Relaxed structures from a DFT study of interstitial Li in SiO2 (P3221)

They can include metastable forms and reference structures, such as a clean host or a free molecule. Learned potentials proposed many of the starting structures, and made any amorphous part.

A periodic cell (LiO96Si48, net moment 1 μB), relaxed in HSE06:
145
Lattice="-12.2981 4.2602 0 -2.4596 -12.7805 0 7.3788 4.2602 10.8321" pbc="T T T"
Si -6.049 -10.538 0.007
Si -13.476 -6.279 0.028
Si -8.529 2.293 0.002
Si -3.588 -6.301 0.056
O -9.575 -1.707 0.547
O -7.031 -6.148 0.634
O -4.637 -1.808 0.597
O -12.013 2.483 0.634
O -4.6 -10.315 0.659
O -2.136 -6.052 0.677
O -12.028 -6.046 0.67
O -7.089 2.541 0.673
O -11.977 -2.506 1.108
O -7.132 -2.507 1.056
O -2.178 -2.505 1.136
O -9.546 1.765 1.138
O -2.157 -11.062 1.197
O -4.574 -6.777 1.231
O -9.542 -6.641 1.189
O -4.625 1.796 1.157
Si -8.585 -2.225 1.707
Si -3.607 -10.797 1.831
Si -6.049 -6.565 1.837
Si -11.003 -6.465 1.832
Si -1.099 -6.535 1.818
Si -3.633 -2.273 1.779
Si -10.994 2.021 1.793
Si -6.076 2.026 1.813
O -9.074 -3.607 2.367
O -4.156 -3.645 2.432
O -6.582 0.632 2.436
O -6.544 -7.943 2.496
O -1.609 -7.905 2.501
O -11.481 -7.842 2.522
O 0.794 -3.59 2.498
O -1.684 0.617 2.482
O -8.468 -1.115 2.875
O -3.576 -1.137 2.92
O 1.385 -1.088 2.919
O -3.522 -9.654 2.964
O -6.017 -5.408 2.962
O -1.026 -5.402 2.968
O -10.951 -5.34 2.984
O -6.01 3.13 2.985
Si -7.525 -8.523 3.634
Si -2.583 -8.528 3.627
Si -5.073 -4.272 3.604
Si -9.966 -4.21 3.562
Si -0.138 -4.24 3.637
Si -7.532 -0.008 3.572
Si -2.653 -0.009 3.604
Si -9.991 4.28 3.628
O -8.443 -7.348 4.233
O -10.867 -3.05 4.213
O -8.458 1.129 4.238
O -3.604 1.129 4.225
O -3.526 -7.386 4.257
O -6 -3.138 4.264
O -1.104 -3.133 4.303
O 1.345 1.113 4.317
O -4.12 -4.89 4.746
O -9.002 -4.831 4.702
O -6.622 -0.653 4.733
O -1.702 -9.17 4.817
O 0.798 -4.841 4.807
O -1.738 -0.636 4.773
O -9.086 3.612 4.785
O -4.171 3.628 4.813
Si -3.602 -6.26 5.407
Si -8.507 -6.208 5.371
Si 1.333 -6.236 5.404
Si -6.074 -2.005 5.411
Si -1.201 -1.995 5.442
Si -8.553 2.231 5.41
Si -3.682 2.218 5.413
Si 1.246 2.228 5.478
O -7.062 -5.995 6.045
O -2.144 -6.009 6.046
O -9.527 -1.734 6.078
O -4.626 -1.738 6.051
O 0.26 -1.715 6.083
O -2.23 2.423 6.064
O -7.134 2.49 6.109
O 2.695 2.455 6.139
O 0.318 -6.798 6.522
O 2.716 -2.554 6.546
O -4.698 1.712 6.543
O -7.078 6.098 6.515
O -4.61 -6.748 6.567
O -7.075 -2.492 6.58
O -2.179 -2.444 6.635
O 0.221 1.744 6.635
Si -6.063 -6.494 7.214
Si -1.128 -6.548 7.175
Si -8.524 -2.25 7.231
Si 1.286 -2.258 7.197
Si 3.798 2.022 7.223
Si -3.639 -2.153 7.269
Si -6.1 2.011 7.257
Si -1.252 2.026 7.269
O -1.664 -7.924 7.804
O 3.244 -7.89 7.868
O 0.711 -3.56 7.922
O -4.137 -3.549 7.909
O -6.619 0.645 7.928
O 3.392 0.613 7.906
O -4.13 4.921 7.881
O -1.661 0.698 8.077
O 1.433 -1.075 8.324
O -1.164 3.236 8.328
O -1.017 -5.474 8.364
O -5.981 -5.362 8.356
O 3.836 -5.405 8.401
O -3.613 -1.001 8.376
O 3.859 3.121 8.395
O -6.008 3.174 8.37
Li -0.125 -0.039 8.834
Si 2.324 -8.51 9.037
Si -5.07 -4.221 9.032
Si 2.452 -0.015 9.029
Si -5.095 4.325 9.032
Si -0.152 4.293 8.977
Si -0.142 -4.326 9.058
Si -7.54 -0.009 9.068
Si -2.759 0.083 9.286
O -3.704 1.502 9.358
O 1.386 1.067 9.627
O -6.065 5.486 9.597
O 1.36 -7.402 9.685
O -6.043 -3.12 9.687
O 3.806 -3.14 9.713
O -1.018 5.453 9.664
O -1.157 -3.376 9.842
O -1.377 -0.835 9.89
O 0.894 -4.902 10.144
O 0.797 3.593 10.082
O -4.148 -4.855 10.196
O 3.279 -0.654 10.23
O -6.633 -0.632 10.243
O 5.708 3.686 10.22
O -4.246 3.801 10.299
Si -3.676 2.342 10.737
Si -1.123 -2.104 10.829
Si 1.294 2.24 10.775
Si 6.208 2.279 10.818

A periodic cell (LiO96Si48, charge +1), relaxed in HSE06:
145
Lattice="-12.2981 4.2602 0 -2.4596 -12.7805 0 7.3788 4.2602 10.8321" pbc="T T T"
Si -6.094 -10.538 0.029
Si -6.089 -1.989 0.011
O -11.977 -6.006 0.626
O -7.084 -6.004 0.631
O -2.161 -6.018 0.65
O -9.546 -1.788 0.609
O -12.004 2.496 0.636
O -7.108 2.451 0.633
O -4.64 -10.296 0.669
O -4.649 -1.718 0.696
O -2.143 -10.965 1.141
O -4.624 -6.772 1.132
O -9.532 -6.758 1.171
O -12.002 -2.505 1.152
O -7.084 -2.489 1.179
O -2.162 -2.461 1.175
O -4.636 1.741 1.208
O -9.55 1.757 1.161
Si -3.585 -10.743 1.798
Si -10.992 -6.512 1.8
Si -6.073 -6.513 1.778
Si -1.155 -6.522 1.804
Si -8.559 -2.272 1.781
Si -3.612 -2.24 1.809
Si -11.007 2.003 1.803
Si -6.101 2.045 1.8
O -11.522 -7.893 2.438
O -6.603 -7.883 2.436
O -1.673 -7.898 2.456
O -9.061 -3.631 2.464
O -4.124 -3.584 2.508
O 0.78 -3.635 2.452
O -1.59 0.635 2.459
O -6.542 0.662 2.566
O -5.979 -5.396 2.936
O -8.509 -1.111 2.916
O -6.036 3.168 2.944
O -3.546 -9.646 2.972
O -10.929 -5.399 2.965
O -1.085 -5.402 2.961
O -3.536 -1.064 2.964
O 1.364 -1.132 2.955
Si -7.527 -8.498 3.597
Si -2.602 -8.511 3.622
Si -9.998 -4.263 3.618
Si -5.065 -4.275 3.624
Si -0.15 -4.267 3.607
Si -7.612 -0.003 3.618
Li -5.025 0 3.615
Si -2.476 0.001 3.616
Si -9.995 4.266 3.597
O -8.445 -7.382 4.288
O -3.542 -7.379 4.269
O -6.036 -3.165 4.277
O -10.93 -3.122 4.264
O -1.086 -3.127 4.255
O -8.51 1.107 4.314
O -3.538 1.068 4.263
O 1.373 1.142 4.251
O -6.541 -0.665 4.672
O -4.116 3.594 4.707
O -1.677 -9.143 4.78
O -9.06 -4.882 4.773
O -4.137 -4.887 4.784
O 0.776 -4.883 4.771
O -1.6 -0.636 4.781
O -9.064 3.629 4.753
Si -8.535 -6.25 5.434
Si -3.618 -6.267 5.433
Si 1.287 -6.263 5.42
Si -6.106 -2.053 5.433
Si -1.13 -2.038 5.438
Si -8.551 2.276 5.441
Si -3.601 2.252 5.41
Si 1.309 2.256 5.415
O -4.644 -1.765 6.04
O -7.07 2.504 6.027
O -2.146 2.463 6.037
O -7.08 -5.997 6.071
O -2.168 -6.021 6.079
O 0.31 -1.812 6.1
O -9.556 -1.739 6.061
O 2.763 2.495 6.059
O -4.634 1.746 6.533
O -4.631 -6.762 6.586
O 0.293 -6.76 6.585
O -7.123 -2.47 6.587
O -2.183 -2.501 6.56
O 2.778 -2.468 6.628
O 0.307 1.745 6.573
O -7.078 6.033 6.594
Si -6.084 -6.511 7.229
Si -1.159 -6.518 7.234
Si -3.632 -2.262 7.212
Si -8.58 -2.237 7.241
Si -6.082 2.005 7.202
Si -1.144 1.984 7.218
Si 3.758 2.003 7.227
Si 1.317 -2.266 7.274
O -4.159 -3.638 7.848
O -6.612 0.618 7.818
O -1.675 -7.896 7.885
O 3.201 -7.877 7.876
O 0.826 -3.65 7.927
O -1.68 0.612 7.861
O 3.24 0.62 7.867
O -4.156 4.889 7.863
O -6.015 -5.398 8.394
O -1.082 -5.395 8.388
O 3.816 -5.383 8.397
O -3.562 -1.135 8.357
O 1.366 -1.128 8.414
O -6.001 3.113 8.364
O -1.085 3.113 8.365
O 3.815 3.118 8.392
Si 2.286 -8.522 9.036
Si -5.076 -4.256 9.025
Si -7.523 0.016 9.009
Si -2.624 -0.004 9.017
Si 2.317 0.009 9.04
Si -5.08 4.258 9.023
Si -0.165 4.256 9.024
Si -0.151 -4.266 9.053
O 3.854 -3.094 9.65
O -3.568 1.136 9.645
O 1.347 -7.4 9.71
O -5.998 -3.107 9.667
O -1.091 -3.12 9.675
O 1.394 1.158 9.689
O -6.025 5.383 9.684
O -1.121 5.387 9.657
O -4.137 -4.883 10.178
O 0.742 -4.902 10.239
O -6.567 -0.596 10.152
O -1.702 -0.625 10.183
O 3.254 -0.603 10.2
O -4.145 3.633 10.177
O 0.753 3.645 10.206
O 5.7 3.636 10.178
Si -6.051 -1.971 10.809
Si -1.164 -1.997 10.831
Si 3.771 -1.994 10.824
Si -3.633 2.247 10.812
Si 6.221 2.26 10.823
Si -1.191 6.505 10.812

A periodic cell (LiO96Si48, charge -1), relaxed in HSE06:
145
Lattice="-12.2981 4.2602 0 -2.4596 -12.7805 0 7.3788 4.2602 10.8321" pbc="T T T"
Si -13.376 -6.44 0.032
Si -6.077 -2.012 0.012
Si -1.162 -1.955 0.041
Si -3.624 -6.329 0.074
O -11.822 -6.071 0.469
O -7.015 -6.048 0.547
O -9.512 -1.745 0.623
O -7.14 2.536 0.597
O -2.158 -6.063 0.68
O -4.627 -1.751 0.658
O -12.01 2.518 0.686
O -4.775 -10.202 0.771
O -4.753 1.635 0.943
O -9.553 1.757 1.11
O -1.737 -11.501 1.17
O -9.432 -6.713 1.215
O -7.076 -2.475 1.19
O -11.959 -2.438 1.167
O -2.166 -2.413 1.217
O -4.616 -6.751 1.274
Si -10.948 -6.503 1.741
Si -6.115 1.976 1.71
Si -6.11 -6.474 1.814
Si -1.111 -6.488 1.826
Si -8.54 -2.241 1.812
Si -3.638 -2.242 1.835
Si -10.97 2.035 1.806
O -4.117 -3.657 2.434
O -6.658 0.612 2.38
Si -4.87 -10.218 2.474
O -11.379 -7.876 2.482
O -6.684 -7.773 2.535
O -1.53 -7.846 2.547
O -9.058 -3.621 2.45
O -11.458 0.658 2.478
O -1.994 0.864 2.685
Li -0.115 1.216 2.659
O -3.28 -9.729 2.878
O -10.975 -5.346 2.879
O -6.094 -5.287 2.902
O -1.064 -5.324 2.94
O -5.978 3.073 2.876
O -3.647 -1.184 3.046
O -8.492 -1.131 2.982
O 1.46 -1.12 2.974
Si -7.548 -8.591 3.619
Si -2.519 -8.54 3.603
Si -10.01 -4.272 3.58
Si -5.082 -4.248 3.584
Si -0.109 -4.229 3.616
Si -7.535 0.015 3.591
Si -9.886 4.28 3.597
Si -2.804 -0.007 3.755
O -3.534 -7.446 4.226
O -5.963 -3.082 4.247
O 1.399 1.14 4.212
O -8.576 -7.499 4.256
O -10.901 -3.125 4.275
O -1.04 -3.094 4.266
O -8.446 1.166 4.251
O -3.845 0.904 4.586
O -9.103 -4.966 4.716
O -4.187 -4.955 4.721
O -6.582 -0.595 4.739
O -1.618 -9.137 4.814
O 0.81 -4.881 4.767
O -1.71 -0.624 4.777
O -9.008 3.655 4.805
O -4.346 3.581 4.923
Si -8.584 -6.344 5.369
Si -3.655 -6.326 5.375
Si 1.311 -6.262 5.426
Si -6.053 -1.964 5.401
Si -1.151 -1.979 5.421
Si -8.527 2.25 5.443
Si 1.309 2.234 5.417
Si -3.749 2.212 5.527
O -7.107 -6.091 5.964
O -2.21 -6.06 6.031
O -2.224 2.451 6.022
O -9.553 -1.756 6.107
O -4.608 -1.738 6.069
O 0.295 -1.692 6.064
O 2.747 2.415 6.1
O -7.099 2.408 6.162
O -4.669 -6.838 6.522
O -7.076 -2.465 6.536
O 0.248 1.71 6.51
O 0.268 -6.746 6.555
O -2.141 -2.505 6.57
O 2.721 -2.515 6.555
O -7.082 6.001 6.596
O -4.627 1.826 6.83
Si -6.124 -6.551 7.156
Si -1.191 -6.52 7.191
Si -8.51 -2.266 7.233
Si -3.6 -2.277 7.21
Si 1.281 -2.245 7.214
Si -1.199 1.975 7.172
Si 3.776 1.98 7.262
Si -6.125 1.986 7.383
O -8.989 -3.689 7.817
O -4.077 -3.71 7.758
O 0.716 -3.617 7.829
O -1.672 -7.904 7.856
O -1.7 0.609 7.855
O -4.222 4.894 7.862
O 3.282 0.614 7.952
O -6.588 0.607 8.062
O -6.029 -5.388 8.264
O -1.152 -5.378 8.325
O -1.088 3.11 8.313
O 3.858 -5.447 8.421
O -3.522 -1.179 8.387
O 1.391 -1.145 8.384
O 3.848 3.143 8.375
O -6.126 3.164 8.488
Si -5.074 -4.259 8.91
Si 2.356 -8.503 8.997
Si -0.217 -4.247 8.987
Si -2.613 -0.02 9.029
Si -0.158 4.233 8.991
Si 2.33 -0.04 9.077
Si -5.113 4.278 9.056
Si -7.52 -0.104 9.187
O -5.924 -3.032 9.456
O 1.465 -7.301 9.569
O -1.146 -3.107 9.642
O -1.1 5.36 9.641
O -3.536 1.122 9.687
O 1.387 1.09 9.727
O -6.013 5.413 9.749
O 3.798 -3.231 9.797
O -4.19 -4.918 10.09
O 0.704 -4.875 10.137
O -4.11 3.64 10.148
O 0.769 3.592 10.143
O 3.241 -0.702 10.223
O -1.643 -0.607 10.176
O 5.704 3.653 10.179
O -6.645 -0.755 10.354
Si 1.276 -6.245 10.777
Si -1.131 -1.994 10.812
Si -3.592 2.272 10.815
Si -1.193 6.514 10.766

A periodic cell (LiO96Si48, charge +1), relaxed in HSE06:
145
Lattice="-12.2981 4.2602 0 -2.4596 -12.7805 0 7.3788 4.2602 10.8321" pbc="T T T"
Si -6.077 -10.526 0.01
Si -8.564 -6.313 0.012
Si -3.588 -6.295 0.015
Si -11.01 -1.982 0.02
Si -8.534 2.273 0.012
O -12.013 -5.997 0.638
O -7.102 -6.024 0.618
O -9.529 -1.754 0.605
O -4.605 -1.794 0.616
O -11.994 2.497 0.637
O -7.079 2.527 0.65
O -4.626 -10.279 0.657
O -2.148 -6.069 0.678
O -4.641 -6.758 1.139
O -7.093 -2.511 1.111
O -2.165 -11.016 1.164
O -9.581 -6.73 1.166
O -11.978 -2.466 1.208
O -2.152 -2.513 1.152
O -9.537 1.775 1.172
O -4.63 1.76 1.163
Si -3.618 -10.776 1.812
Si -11.039 -6.496 1.819
Si -6.09 -6.52 1.79
Si -8.541 -2.252 1.781
Si -3.603 -2.273 1.797
Si -10.999 2.005 1.805
Si -6.082 2.012 1.808
Si -1.142 -6.523 1.853
O -6.615 -7.897 2.427
O -9.07 -3.64 2.396
O -4.139 -3.646 2.439
O -11.517 0.621 2.444
O -6.616 0.632 2.441
O -11.558 -7.875 2.453
O -1.635 -7.908 2.505
O -1.673 0.626 2.463
O -6.021 -5.393 2.936
O -8.46 -1.145 2.943
O -3.543 -1.145 2.943
O -3.541 -9.652 2.966
O -10.941 -5.381 2.975
O -1.094 -5.386 2.993
O 1.355 -1.141 2.971
O -6.013 3.124 2.973
Si -7.533 -8.514 3.603
Si -2.611 -8.524 3.631
Si -5.083 -4.262 3.595
Si -9.982 -4.242 3.587
Si -0.142 -4.248 3.617
Si -7.539 0.001 3.602
Si -2.623 -0.001 3.602
Si -10.012 4.261 3.614
O -8.456 -7.365 4.244
O -10.903 -3.092 4.228
O -6.027 -3.121 4.223
O -3.578 1.13 4.234
O -3.551 -7.378 4.253
O -1.063 -3.098 4.267
O -8.485 1.125 4.262
O 1.346 1.122 4.288
O -9.026 -4.855 4.73
O -1.718 -9.16 4.817
O -4.161 -4.883 4.761
O 0.795 -4.86 4.778
O -6.603 -0.624 4.756
O -1.706 -0.611 4.785
O -9.057 3.639 4.756
O -4.135 3.641 4.757
Si -3.623 -6.255 5.409
Si 1.312 -6.252 5.402
Si -8.51 -6.229 5.387
Si -6.092 -2.01 5.39
Si -1.168 -1.986 5.421
Si -3.649 2.247 5.39
Si 1.285 2.245 5.439
Si -8.536 2.263 5.401
O -7.057 -6.004 6.037
O -2.164 -6.002 6.041
O -4.626 -1.785 6.02
O -7.084 2.5 6.045
O -2.188 2.452 6.045
O -9.539 -1.756 6.06
O 0.271 -1.714 6.107
O 2.74 2.486 6.078
O 0.296 -6.769 6.542
O -4.612 -6.756 6.581
O -7.082 -2.502 6.563
O -2.164 -2.488 6.588
O 2.758 -2.457 6.587
O 0.285 1.744 6.619
O -4.63 1.758 6.571
O -7.061 6.077 6.551
Si -6.072 -6.51 7.211
Si -1.153 -6.511 7.187
Si -8.533 -2.26 7.214
Si -3.639 -2.27 7.191
Si 1.308 -2.237 7.22
Si -6.087 2.006 7.212
Si -1.181 2.047 7.211
Si 3.794 2.039 7.207
O -1.683 -7.881 7.845
O -4.142 4.889 7.849
O -9.051 -3.636 7.866
O -4.142 -3.629 7.873
O 0.795 -3.581 7.917
O -6.599 0.627 7.86
O 3.328 0.637 7.868
O -1.621 0.664 7.978
O -1.059 -5.394 8.346
O -3.588 -1.109 8.327
O -6.009 -5.397 8.376
O 3.834 -5.399 8.371
O 1.383 -1.062 8.376
O -6.015 3.13 8.365
O 3.834 3.137 8.381
O -1.116 3.17 8.355
Si 2.318 -8.51 9.031
Si -5.078 -4.26 9.028
Si -0.145 -4.273 9.034
Si -7.529 -0.005 9.016
Si -2.691 -0.001 9.029
Li -0.105 0.002 9.03
Si 2.444 0.003 9.027
Si -5.075 4.268 9.007
Si -0.147 4.285 9.008
O 1.378 -7.378 9.679
O -1.117 -3.164 9.688
O -6.01 -3.12 9.674
O 3.834 -3.124 9.665
O -3.591 1.108 9.727
O 1.383 1.07 9.674
O -6.006 5.404 9.661
O -1.064 5.402 9.698
O -1.622 -0.664 10.084
O 0.806 3.597 10.117
O -4.139 -4.879 10.183
O 0.784 -4.885 10.193
O -6.601 -0.62 10.181
O 3.321 -0.632 10.191
O -4.144 3.63 10.163
O 5.703 3.639 10.19
Si -6.091 -2 10.83
Si 1.319 2.255 10.821
Si 6.229 2.258 10.826

A periodic cell (LiO96Si48, net moment 1 μB), relaxed in HSE06:
145
Lattice="-12.2981 4.2602 0 -2.4596 -12.7805 0 7.3788 4.2602 10.8321" pbc="T T T"
Si -6.033 -10.397 0.007
Si -10.998 -2.011 0.022
Si -1.172 -2.017 0.003
Si -8.547 2.24 0.004
Si -13.604 -6.296 0.057
O -4.584 -9.857 0.481
O -7.129 -6.045 0.642
O -4.633 -1.744 0.643
O -2.182 -5.996 0.658
O -9.55 -1.775 0.678
O -7.12 2.501 0.679
O -12.178 -6.084 0.777
O -12.056 2.559 0.778
O -2.391 -11.113 1.121
O -9.626 -6.709 1.098
O -4.652 -6.718 1.142
O -2.187 -2.532 1.132
O -9.564 1.665 1.132
O -4.615 1.867 1.144
O -12.026 -2.493 1.166
O -7.081 -2.514 1.153
Si -3.949 -10.779 1.762
Si -11.037 -6.505 1.829
Si -6.102 -6.503 1.798
Si -1.187 -6.522 1.812
Si -8.522 -2.264 1.819
Si -3.623 -2.223 1.803
Si -10.967 1.937 1.831
Si -6.058 2.039 1.808
Li 0.111 -0.033 1.903
O -1.716 -7.896 2.445
O -11.424 -7.911 2.519
O -6.608 -7.867 2.481
O -9.05 -3.631 2.479
O -4.146 -3.584 2.476
O 0.78 -3.647 2.517
O -6.545 0.645 2.462
O -1.341 0.553 2.802
O -3.642 -9.639 2.913
O -6.025 -5.361 2.935
O -3.482 -1.073 2.914
O 1.431 -1.092 2.904
O -10.93 -5.381 2.978
O -1.1 -5.403 2.976
O -8.408 -1.136 2.965
O -6.03 3.155 2.975
Si -2.682 -8.554 3.566
Si -7.543 -8.502 3.628
Si -9.992 -4.249 3.63
Si -5.079 -4.25 3.608
Si -7.464 -0.007 3.613
Si -0.183 -4.28 3.658
Si -2.559 -0.006 3.699
Si -9.896 4.247 3.665
O -3.591 -7.407 4.25
O -8.481 -7.366 4.283
O -10.938 -3.115 4.272
O -6.016 -3.133 4.287
O -1.11 -3.127 4.288
O -8.426 1.104 4.276
O 1.437 1.104 4.287
O -3.529 1.157 4.253
O -1.724 -9.187 4.711
O -4.137 -4.897 4.745
O -9.058 -4.865 4.789
O 0.759 -4.889 4.809
O -6.529 -0.624 4.774
O -9.022 3.575 4.814
O -4.168 3.643 4.792
O -1.86 -0.709 4.973
Si -3.626 -6.279 5.391
Si 1.297 -6.268 5.442
Si -8.546 -6.245 5.438
Si -6.049 -2.009 5.441
Si -3.617 2.267 5.416
Si 1.29 2.263 5.409
Si -1.204 -2.066 5.505
Si -8.514 2.19 5.461
O -2.154 -6.064 6.004
O -7.09 -6.02 6.086
O -9.537 -1.773 6.059
O -4.588 -1.817 6.085
O 0.276 -1.765 6.067
O -7.079 2.445 6.127
O -2.166 2.533 6.06
O 2.728 2.554 6.081
O 0.301 -6.752 6.613
O -4.616 -6.726 6.586
O 2.735 -2.554 6.579
O -7.07 -2.469 6.599
O -4.602 1.747 6.587
O 0.284 1.754 6.561
O -7.105 6.064 6.594
O -2.149 -2.639 6.681
Si -6.072 -6.519 7.232
Si -1.178 -6.513 7.205
Si 1.288 -2.263 7.224
Si -8.531 -2.237 7.231
Si -1.165 2.017 7.21
Si 3.742 2.064 7.239
Si -3.611 -2.301 7.276
Si -6.041 1.97 7.266
O -1.672 -7.896 7.864
O -9.027 -3.615 7.896
O -4.179 -3.646 7.945
O 0.728 -3.625 7.857
O -6.539 0.598 7.937
O -1.7 0.646 7.856
O 3.234 0.676 7.873
O -4.101 4.862 7.861
O -1.18 -5.359 8.327
O -6.03 -5.426 8.42
O 3.815 -5.351 8.358
O -3.531 -1.145 8.397
O 1.395 -1.127 8.363
O -5.966 3.111 8.406
O -1.081 3.129 8.376
O 3.831 3.182 8.4
Si -0.244 -4.23 8.993
Si -2.615 0.021 9.022
Si 2.308 0.024 9.02
Si -5.018 4.245 9.031
Si -0.147 4.267 9.02
Si 2.323 -8.473 9.058
Si -5.124 -4.272 9.081
Si -7.547 0.011 9.058
O -1.168 -3.07 9.623
O 3.84 -3.064 9.648
O -1.08 5.42 9.649
O 1.438 -7.317 9.722
O -6.078 -3.15 9.724
O -3.562 1.143 9.682
O 1.36 1.154 9.663
O -5.923 5.403 9.688
O 0.648 -4.85 10.157
O -6.664 -0.638 10.239
O -1.663 -0.567 10.182
O 3.243 -0.585 10.183
O -4.096 3.646 10.209
O 0.765 3.647 10.195
O 5.723 3.628 10.192
O -4.215 -4.898 10.262
Si -1.198 -1.975 10.805
Si 3.748 -1.972 10.829
Si 1.294 2.265 10.829
